Relaxed crystal structures

Li3Ir (P6/mmm), relaxed in r2SCAN:
{"group": "P6/mmm", "cell": {"a": 5.022, "c": 2.477}, "sites": [["Li", "3f", 0.5, 0, 0], ["Ir", "1b", 0, 0, 0.5]]}

Li2IrN (P6/mmm), relaxed in r2SCAN:
{"group": "P6/mmm", "cell": {"a": 3.95, "c": 3.691}, "sites": [["Li", "2c", "1/3", "2/3", 0], ["Ir", "1b", 0, 0, 0.5], ["N", "1a", 0, 0, 0]]}

Li2IrN (P-3m1), relaxed in r2SCAN:
{"group": "P-3m1", "cell": {"a": 4.026, "c": 3.708}, "sites": [["Li", "2d", "1/3", "2/3", 0.1743], ["Ir", "1b", 0, 0, 0.5], ["N", "1a", 0, 0, 0]]}

Li2IrN (P4/mmm), relaxed in r2SCAN:
{"group": "P4/mmm", "cell": {"a": 4.192, "c": 3.689}, "sites": [["Li", "2f", 0, 0.5, 0], ["Ir", "1b", 0, 0, 0.5], ["N", "1a", 0, 0, 0]]}

Li2IrN (Immm), relaxed in r2SCAN:
{"group": "Immm", "cell": {"a": 3.034, "b": 3.753, "c": 8.197}, "sites": [["Li", "4i", 0, 0, 0.338], ["Ir", "2a", 0, 0, 0], ["N", "2d", 0.5, 0, 0.5]]}

Li2IrH (Immm), relaxed in r2SCAN:
{"group": "Immm", "cell": {"a": 2.672, "b": 3.7, "c": 8.286}, "sites": [["Li", "4i", 0, 0, 0.3341], ["Ir", "2a", 0, 0, 0], ["H", "2d", 0.5, 0, 0.5]]}

Li2IrC (Immm), relaxed in r2SCAN:
{"group": "Immm", "cell": {"a": 2.931, "b": 3.832, "c": 8.471}, "sites": [["Li", "4i", 0, 0, 0.3227], ["Ir", "2a", 0, 0, 0], ["C", "2d", 0.5, 0, 0.5]]}

Li2IrSn (F-43m), relaxed in PBEsol:
{"group": "F-43m", "cell": {"a": 6.209}, "sites": [["Sn", "4a", 0, 0, 0], ["Ir", "4c", 0.25, 0.25, 0.25], ["Li", "4b", 0.5, 0.5, 0.5], ["Li", "4d", 0.75, 0.75, 0.75]]}

Li3Ir2 (R-3m), relaxed in PBEsol:
{"group": "R-3m", "cell": {"a": 4.246, "c": 13.361}, "sites": [["Li", "3a", 0, 0, 0], ["Ir", "6c", 0, 0, 0.1806], ["Li", "6c", 0, 0, 0.4011]]}

LiIr (P-6m2), relaxed in PBEsol:
{"group": "P-6m2", "cell": {"a": 2.637, "c": 4.363}, "sites": [["Li", "1a", 0, 0, 0], ["Ir", "1d", "1/3", "2/3", 0.5]]}

Li3IrH (P-6m2), relaxed in r2SCAN:
{"group": "P-6m2", "cell": {"a": 5.181, "c": 2.426}, "sites": [["Li", "3j", 0.4894, 0.5106, 0], ["Ir", "1b", 0, 0, 0.5], ["H", "1d", "1/3", "2/3", 0.5]]}
